Relaxed structures: Fm-3m Mg2Sn(111) on Pnma SrHfO3(010)

5 cells of Mg2Sn(111) on 3 of SrHfO3(010), with [1-21] along [101]; the film is strained by +2.8% and −1.1% in the plane and −0.2% along its normal. The learned potential PET-MAD placed the film on the substrate, for up to three pairs of terminations. DFT then relaxed up to 6 Å on each side of the interface, with the rest of the substrate held and the rest of the film rigid, and the same atoms of each slab alone.

The interface (30 Hf, 60 Mg, 90 O, 30 Sn and 30 Sr atoms), relaxed in r2SCAN+rVV10:
240
Lattice="5.7614 5.779 0 -11.5228 5.779 0 0 0 56" pbc="T T F"
O -1.528 1.351 7.118
O -7.109 4.239 7.111
O -1.347 4.239 7.111
O -7.289 7.13 7.118
O -1.528 7.13 7.118
O -7.109 10.018 7.111
Hf -2.824 2.899 7.367
Hf -5.817 5.787 7.367
Hf -0.056 5.787 7.367
Hf 5.706 5.787 7.367
Hf -8.586 8.678 7.367
Hf -2.824 8.678 7.367
O 1.383 1.493 7.548
O -4.259 4.384 7.549
O 1.502 4.384 7.549
O -4.378 7.272 7.548
O 1.383 7.272 7.548
O -4.259 10.163 7.549
Sr -5.717 2.965 9.177
Sr 0.044 2.965 9.177
Sr -8.687 5.855 9.18
Sr -2.925 5.855 9.18
Sr 2.836 5.855 9.18
Sr -5.717 8.744 9.177
O -2.511 2.837 9.306
O -6.127 5.722 9.305
O -0.365 5.722 9.305
O 5.396 5.722 9.305
O -8.272 8.616 9.306
O -2.511 8.616 9.306
O 1.238 1.646 11.047
O -4.118 4.537 11.05
O 1.643 4.537 11.05
O -4.523 7.425 11.047
O 1.238 7.425 11.047
O -4.118 10.316 11.05
Hf -2.892 2.878 11.352
Hf 2.87 2.878 11.352
Hf -5.754 5.767 11.352
Hf 0.008 5.767 11.352
Hf -2.892 8.657 11.352
Hf -5.754 11.546 11.352
O -1.622 1.263 11.63
O -7.02 4.152 11.63
O -1.258 4.152 11.63
O -7.384 7.042 11.63
O -1.622 7.042 11.63
O -7.02 9.931 11.63
Sr -0.03 2.748 13.375
O -3.273 2.969 13.375
O 2.488 2.969 13.375
Sr -8.612 5.638 13.375
Sr -2.851 5.638 13.375
Sr 2.911 5.638 13.375
O -11.13 5.858 13.375
O -5.369 5.858 13.375
O 0.393 5.858 13.375
Sr -5.791 8.527 13.375
Sr -0.03 8.527 13.375
O -3.273 8.748 13.375
O -1.622 1.263 15.12
O -7.02 4.152 15.12
O -1.258 4.152 15.12
O -7.384 7.042 15.12
O -1.622 7.042 15.12
O -7.02 9.931 15.12
Hf 0 0 15.412
Hf -2.881 2.889 15.412
Hf 2.881 2.889 15.412
Hf -5.761 5.779 15.412
Hf 0 5.779 15.412
Hf -2.881 8.668 15.412
O 1.258 1.627 15.703
O -4.139 4.516 15.703
O 1.622 4.516 15.703
O -4.503 7.406 15.703
O 1.258 7.406 15.703
O -4.139 10.295 15.703
O -2.488 2.81 17.448
Sr -5.731 3.031 17.448
Sr 0.03 3.031 17.448
O -6.154 5.7 17.448
O -0.393 5.7 17.448
O 5.369 5.7 17.448
Sr -8.672 5.92 17.448
Sr -2.911 5.92 17.448
Sr 2.851 5.92 17.448
O -8.249 8.589 17.448
O -2.488 8.589 17.448
Sr -5.732 8.81 17.448
O 1.258 1.627 19.194
O -4.139 4.516 19.194
O 1.622 4.516 19.194
O -4.503 7.406 19.194
O 1.258 7.406 19.194
O -4.139 10.295 19.194
Hf 0 0 19.485
Hf -2.881 2.889 19.485
Hf 2.881 2.889 19.485
Hf -5.761 5.779 19.485
Hf 0 5.779 19.485
Hf -2.881 8.668 19.485
O -1.622 1.263 19.776
O -7.02 4.152 19.776
O -1.258 4.152 19.776
O -7.384 7.042 19.776
O -1.622 7.042 19.776
O -7.02 9.931 19.776
Sr -0.059 2.742 21.546
Sr -8.627 5.627 21.488
Sr -2.849 5.618 21.486
Sr 2.9 5.65 21.547
O 0.36 5.84 21.528
O -11.183 5.87 21.521
O -5.372 5.904 21.533
Sr -5.799 8.542 21.523
Sr 0.008 8.495 21.488
O -3.318 8.729 21.45
O -3.187 2.962 21.555
O 2.5 2.971 21.553
O -6.957 4.149 23.196
O -1.678 7.022 23.163
O -1.625 1.187 23.392
O -1.223 4.115 23.431
O -7.035 9.904 23.398
O -7.416 7.039 23.474
Hf -2.888 8.67 23.492
O -3.999 10.393 23.52
Hf 2.799 2.882 23.618
Hf -5.739 5.76 23.561
Hf -0.039 5.84 23.599
Hf -5.694 11.492 23.588
Hf -2.877 2.864 23.653
O 1.2 7.476 23.721
O 1.171 1.671 23.833
O 1.583 4.576 23.846
O -4.551 7.454 23.827
O -4.085 4.55 23.892
Sr -5.841 3.035 25.41
Sr -8.577 5.611 25.428
O -2.496 8.765 25.423
Sr -0.05 3.079 25.474
Sr 3.098 5.74 25.461
Sr -3.019 6.157 25.539
Sr -6 8.535 25.548
O -0.497 6.1 25.613
O -5.661 11.123 25.647
O -2.51 2.553 25.678
O 2.971 3.045 25.698
O -6.045 5.694 25.658
Mg -0.534 6.42 27.56
Mg -5.197 10.94 27.589
Mg -2.586 2.495 27.678
Mg 2.551 3.156 27.666
Mg -5.935 5.686 27.694
Sn -4.041 7.684 28.494
Sn -5.176 3.017 28.695
Sn -0.349 3.981 28.733
Sn -8.603 6.365 28.718
Sn 3.901 5.438 28.774
Mg -3.161 5.038 29.605
Mg -2.108 9.475 29.589
Mg -6.623 8.435 29.675
Mg 0.271 1.436 29.773
Mg 1.397 6.119 29.799
Mg -4.036 7.6 31.511
Mg -5.176 3.002 31.615
Mg -0.554 4.117 31.64
Mg -8.612 6.424 31.626
Mg 4.037 5.288 31.661
Sn 0.217 1.448 32.597
Sn -3.24 4.915 32.597
Sn 1.369 6.071 32.597
Sn -6.697 8.383 32.597
Sn -2.088 9.539 32.597
Mg -2.465 2.229 33.563
Mg 2.144 3.384 33.563
Mg -5.922 5.696 33.563
Mg -1.313 6.852 33.563
Mg -4.77 10.319 33.563
Mg 0.21 1.439 35.51
Mg -3.247 4.906 35.51
Mg 1.362 6.062 35.51
Mg -6.704 8.374 35.51
Mg -2.095 9.53 35.51
Sn -2.472 2.219 36.479
Sn 2.137 3.374 36.479
Sn -5.929 5.686 36.479
Sn -1.32 6.842 36.479
Sn -4.776 10.309 36.479
Mg -5.154 2.999 37.445
Mg -0.545 4.155 37.445
Mg 4.064 5.311 37.445
Mg -8.611 6.467 37.445
Mg -4.002 7.622 37.445
Mg -2.479 2.21 39.393
Mg 2.13 3.365 39.393
Mg -5.936 5.677 39.393
Mg -1.327 6.833 39.393
Mg -4.783 10.3 39.393
Sn -5.161 2.989 40.362
Sn -0.551 4.145 40.362
Sn 4.058 5.301 40.362
Sn -8.617 6.456 40.362
Sn -4.008 7.612 40.362
Mg 0.223 1.458 41.328
Mg -3.234 4.926 41.328
Mg 1.376 6.081 41.328
Mg -6.69 8.393 41.328
Mg -2.081 9.549 41.328
Mg -5.168 2.98 43.275
Mg -0.559 4.136 43.275
Mg 4.051 5.292 43.275
Mg -8.624 6.447 43.275
Mg -4.015 7.603 43.275
Sn 0.217 1.448 44.244
Sn -3.24 4.915 44.244
Sn 1.369 6.071 44.244
Sn -6.697 8.383 44.244
Sn -2.088 9.539 44.244
Mg -2.459 2.232 45.244
Mg 2.15 3.387 45.244
Mg -5.916 5.699 45.244
Mg -1.307 6.855 45.244
Mg -4.763 10.322 45.244
Mg 0.221 1.446 47.129
Mg -3.235 4.913 47.129
Mg 1.374 6.069 47.129
Mg -6.692 8.38 47.129
Mg -2.083 9.536 47.129
Sn -2.47 2.218 48.216
Sn 2.14 3.374 48.216
Sn -5.926 5.685 48.216
Sn -1.317 6.841 48.216
Sn -4.774 10.309 48.216
Mg -5.147 3.001 48.841
Mg -0.538 4.156 48.841
Mg 4.071 5.312 48.841
Mg -8.604 6.468 48.841
Mg -3.995 7.624 48.841

The strained slab of Fm-3m Mg2Sn(111) alone (60 Mg and 30 Sn atoms), relaxed in r2SCAN+rVV10:
90
Lattice="5.7614 5.779 0 -11.5228 5.779 0 0 0 34.56" pbc="T T F"
Mg -2.53 2.131 6.859
Mg 2.078 3.29 6.856
Mg -5.988 5.602 6.859
Mg -1.378 6.759 6.857
Mg -4.835 10.225 6.857
Sn -5.211 2.915 7.49
Sn -0.603 4.071 7.491
Sn 4.007 5.228 7.491
Sn -8.669 6.385 7.491
Sn -4.059 7.54 7.491
Mg 0.173 1.375 8.572
Mg -3.286 4.843 8.572
Mg 1.322 5.996 8.572
Mg -6.744 8.312 8.572
Mg -2.133 9.465 8.573
Mg -5.216 2.907 10.454
Mg -0.607 4.062 10.455
Mg 4.003 5.219 10.456
Mg -8.672 6.374 10.456
Mg -4.064 7.53 10.455
Sn 0.17 1.38 11.46
Sn -3.287 4.847 11.46
Sn 1.322 6.003 11.46
Sn -6.744 8.314 11.46
Sn -2.135 9.47 11.46
Mg -2.512 2.16 12.426
Mg 2.097 3.316 12.426
Mg -5.969 5.628 12.426
Mg -1.36 6.783 12.426
Mg -4.817 10.251 12.426
Mg 0.163 1.371 14.373
Mg -3.294 4.838 14.373
Mg 1.315 5.994 14.373
Mg -6.751 8.305 14.373
Mg -2.142 9.461 14.373
Sn -2.519 2.15 15.342
Sn 2.09 3.306 15.342
Sn -5.976 5.617 15.342
Sn -1.367 6.773 15.342
Sn -4.824 10.241 15.342
Mg -5.201 2.931 16.308
Mg -0.592 4.087 16.308
Mg 4.017 5.242 16.308
Mg -8.658 6.398 16.308
Mg -4.049 7.554 16.308
Mg -2.526 2.141 18.256
Mg 2.083 3.297 18.256
Mg -5.983 5.609 18.256
Mg -1.374 6.764 18.256
Mg -4.831 10.232 18.256
Sn -5.208 2.921 19.225
Sn -0.598 4.076 19.225
Sn 4.011 5.232 19.225
Sn -8.664 6.388 19.225
Sn -4.055 7.544 19.225
Mg 0.176 1.39 20.191
Mg -3.281 4.857 20.191
Mg 1.329 6.013 20.191
Mg -6.737 8.325 20.191
Mg -2.128 9.48 20.191
Mg -5.215 2.912 22.138
Mg -0.606 4.067 22.138
Mg 4.004 5.223 22.138
Mg -8.672 6.379 22.138
Mg -4.062 7.535 22.138
Sn 0.17 1.38 23.107
Sn -3.287 4.847 23.107
Sn 1.322 6.003 23.107
Sn -6.744 8.314 23.107
Sn -2.135 9.47 23.107
Mg -2.506 2.163 24.107
Mg 2.103 3.319 24.107
Mg -5.963 5.63 24.107
Mg -1.354 6.786 24.107
Mg -4.811 10.254 24.107
Mg 0.174 1.377 25.992
Mg -3.283 4.845 25.992
Mg 1.327 6 25.992
Mg -6.739 8.312 25.992
Mg -2.13 9.468 25.992
Sn -2.517 2.15 27.079
Sn 2.092 3.305 27.079
Sn -5.974 5.617 27.079
Sn -1.365 6.773 27.079
Sn -4.821 10.24 27.079
Mg -5.194 2.932 27.704
Mg -0.585 4.088 27.704
Mg 4.024 5.244 27.704
Mg -8.651 6.4 27.704
Mg -4.042 7.555 27.704

The interface (30 Hf, 60 Mg, 90 O, 30 Sn and 30 Sr atoms), relaxed in r2SCAN+rVV10:
240
Lattice="5.7614 5.779 0 -11.5228 5.779 0 0 0 56" pbc="T T F"
O -2.52 2.734 7.29
O -6.121 5.622 7.289
O -0.359 5.622 7.289
O 5.402 5.622 7.289
O -8.281 8.513 7.29
O -2.52 8.513 7.29
Sr -5.874 3.11 7.433
Sr -0.113 3.11 7.433
Sr -8.524 5.997 7.429
Sr -2.763 5.997 7.429
Sr 2.999 5.997 7.429
Sr -5.874 8.889 7.433
O 1.177 1.712 9.051
O -4.055 4.602 9.052
O 1.706 4.602 9.052
O -4.584 7.491 9.051
O 1.177 7.491 9.051
O -4.055 10.381 9.052
Hf 0.015 0.022 9.285
Hf -2.896 2.91 9.285
Hf 2.866 2.91 9.285
Hf -5.747 5.801 9.285
Hf 0.015 5.801 9.285
Hf -2.896 8.689 9.285
O -1.693 1.192 9.572
O -6.946 4.08 9.573
O -1.184 4.08 9.573
O -7.454 6.971 9.572
O -1.693 6.971 9.572
O -6.946 9.859 9.573
Sr -0.018 2.741 11.385
O -3.264 2.986 11.368
O 2.497 2.986 11.368
Sr -8.621 5.629 11.383
Sr -2.86 5.629 11.383
Sr 2.902 5.629 11.383
O -11.136 5.875 11.368
O -5.375 5.875 11.368
O 0.386 5.875 11.368
Sr -5.78 8.52 11.385
Sr -0.018 8.52 11.385
O -3.264 8.765 11.368
O -1.622 1.263 13.108
O -7.02 4.152 13.108
O -1.258 4.152 13.108
O -7.384 7.042 13.108
O -1.622 7.042 13.108
O -7.02 9.931 13.108
Hf 0 0 13.399
Hf -2.881 2.889 13.399
Hf 2.881 2.889 13.399
Hf -5.761 5.779 13.399
Hf 0 5.779 13.399
Hf -2.881 8.668 13.399
O 1.258 1.627 13.691
O -4.139 4.516 13.691
O 1.622 4.516 13.691
O -4.503 7.406 13.691
O 1.258 7.406 13.691
O -4.139 10.295 13.691
O -2.488 2.81 15.436
Sr -5.731 3.031 15.436
Sr 0.03 3.031 15.436
O -6.154 5.7 15.436
O -0.393 5.7 15.436
O 5.369 5.7 15.436
Sr -8.672 5.92 15.436
Sr -2.911 5.92 15.436
Sr 2.851 5.92 15.436
O -8.249 8.589 15.436
O -2.488 8.589 15.436
Sr -5.732 8.81 15.436
O 1.258 1.627 17.181
O -4.139 4.516 17.181
O 1.622 4.516 17.181
O -4.503 7.406 17.181
O 1.258 7.406 17.181
O -4.139 10.295 17.181
Hf 0 0 17.472
Hf -2.881 2.889 17.472
Hf 2.881 2.889 17.472
Hf -5.761 5.779 17.472
Hf 0 5.779 17.472
Hf -2.881 8.668 17.472
O -1.622 1.263 17.764
O -7.02 4.152 17.764
O -1.258 4.152 17.764
O -7.384 7.042 17.764
O -1.622 7.042 17.764
O -7.02 9.931 17.764
Sr -0.03 2.748 19.509
O -3.273 2.969 19.509
O 2.488 2.969 19.509
Sr -8.612 5.638 19.509
Sr -2.851 5.638 19.509
Sr 2.911 5.638 19.509
O -11.13 5.858 19.509
O -5.369 5.858 19.509
O 0.393 5.858 19.509
Sr -5.791 8.527 19.509
Sr -0.03 8.527 19.509
O -3.273 8.748 19.509
O -1.637 7.022 21.208
O -1.247 4.128 21.332
O -7.017 4.157 21.278
O -7.391 7.039 21.259
O -7.014 9.933 21.265
O -1.629 1.26 21.369
Hf -2.919 2.899 21.542
Hf 2.865 2.896 21.541
Hf -5.756 5.789 21.531
Hf 0.01 5.782 21.538
Hf -2.866 8.647 21.534
Hf -5.732 11.536 21.546
O 1.247 1.635 21.825
O -4.13 4.542 21.767
O 1.651 4.556 21.785
O -4.507 7.426 21.828
O 1.217 7.444 21.803
O -4.119 10.287 21.814
O -2.752 2.879 23.65
Sr -0.081 2.937 23.573
O 5.486 5.644 23.622
O -6.04 5.712 23.588
Sr -8.601 5.846 23.554
O -0.365 5.837 23.573
Sr -2.96 5.905 23.565
Sr 2.928 5.936 23.556
O -8.264 8.592 23.568
O -2.436 8.566 23.59
Sr -5.741 8.8 23.606
Sr -5.681 3.046 23.664
O 1.546 4.469 24.912
O -4.497 7.438 25.258
O 1.098 1.744 25.534
Hf 2.78 2.96 25.528
Hf -0.014 5.673 25.535
O -4.009 10.332 25.455
O -4.08 4.672 25.595
Hf -5.821 5.896 25.632
O -7.677 6.914 25.632
Hf -2.797 8.583 25.592
O -1.583 1.284 25.721
Hf -2.885 2.884 25.719
O -7.086 4.247 25.738
O -1.847 6.699 25.664
O 1.194 7.393 25.716
Hf -5.782 11.504 25.672
O -1.078 3.949 25.765
O -6.982 9.811 25.857
Mg -8.457 5.522 26.951
Mg -0.185 2.61 27.137
Mg -3.037 5.791 27.141
Mg 1.014 7.342 27.88
Mg -6.836 9.454 27.876
Sn 1.791 4.461 28.368
Sn -10.852 5.734 28.626
Sn -6.148 6.752 28.568
Sn -1.679 7.981 28.58
Sn -2.765 3.32 28.686
Mg -5.494 4.159 29.544
Mg 3.773 6.453 29.505
Mg -8.883 7.563 29.545
Mg -4.24 8.745 29.529
Mg -0.885 5.278 29.552
Mg 1.8 4.461 31.397
Mg -2.808 3.314 31.54
Mg -10.868 5.636 31.507
Mg -6.218 6.769 31.461
Mg -1.662 7.954 31.469
Sn -5.475 4.102 32.452
Sn -0.866 5.258 32.452
Sn 3.744 6.413 32.452
Sn -8.931 7.569 32.452
Sn -4.322 8.725 32.452
Mg -0.091 2.571 33.418
Mg -8.157 4.882 33.418
Mg -3.548 6.038 33.418
Mg 1.061 7.194 33.418
Mg -7.005 9.506 33.418
Mg -5.482 4.093 35.366
Mg -0.873 5.249 35.366
Mg 3.736 6.404 35.366
Mg -8.939 7.56 35.366
Mg -4.33 8.716 35.366
Sn -0.097 2.561 36.335
Sn -8.163 4.872 36.335
Sn -3.554 6.028 36.335
Sn 1.055 7.184 36.335
Sn -7.011 9.495 36.335
Mg -2.78 3.341 37.301
Mg 1.829 4.497 37.301
Mg -10.845 5.653 37.301
Mg -6.236 6.809 37.301
Mg -1.627 7.965 37.301
Mg -0.105 2.552 39.248
Mg -8.171 4.863 39.248
Mg -3.561 6.019 39.248
Mg 1.048 7.175 39.248
Mg -7.018 9.486 39.248
Sn -2.786 3.331 40.217
Sn 1.823 4.487 40.217
Sn -10.852 5.643 40.217
Sn -6.243 6.799 40.217
Sn -1.634 7.954 40.217
Mg -5.468 4.112 41.183
Mg -0.859 5.268 41.183
Mg 3.75 6.424 41.183
Mg -8.925 7.579 41.183
Mg -4.316 8.735 41.183
Mg -2.793 3.322 43.131
Mg 1.816 4.478 43.131
Mg -10.859 5.634 43.131
Mg -6.25 6.79 43.131
Mg -1.641 7.945 43.131
Sn -5.475 4.102 44.1
Sn -0.866 5.258 44.1
Sn 3.744 6.413 44.1
Sn -8.931 7.569 44.1
Sn -4.322 8.725 44.1
Mg -0.085 2.574 45.099
Mg -8.15 4.885 45.099
Mg -3.541 6.041 45.099
Mg 1.068 7.197 45.099
Mg -6.998 9.508 45.099
Mg -5.47 4.099 46.985
Mg -0.861 5.255 46.985
Mg 3.748 6.411 46.985
Mg -8.927 7.567 46.985
Mg -4.318 8.723 46.985
Sn -0.095 2.56 48.071
Sn -8.161 4.872 48.071
Sn -3.552 6.027 48.071
Sn 1.057 7.183 48.071
Sn -7.009 9.495 48.071
Mg -2.773 3.343 48.697
Mg 1.836 4.499 48.697
Mg -10.839 5.654 48.697
Mg -6.23 6.81 48.697
Mg -1.62 7.966 48.697
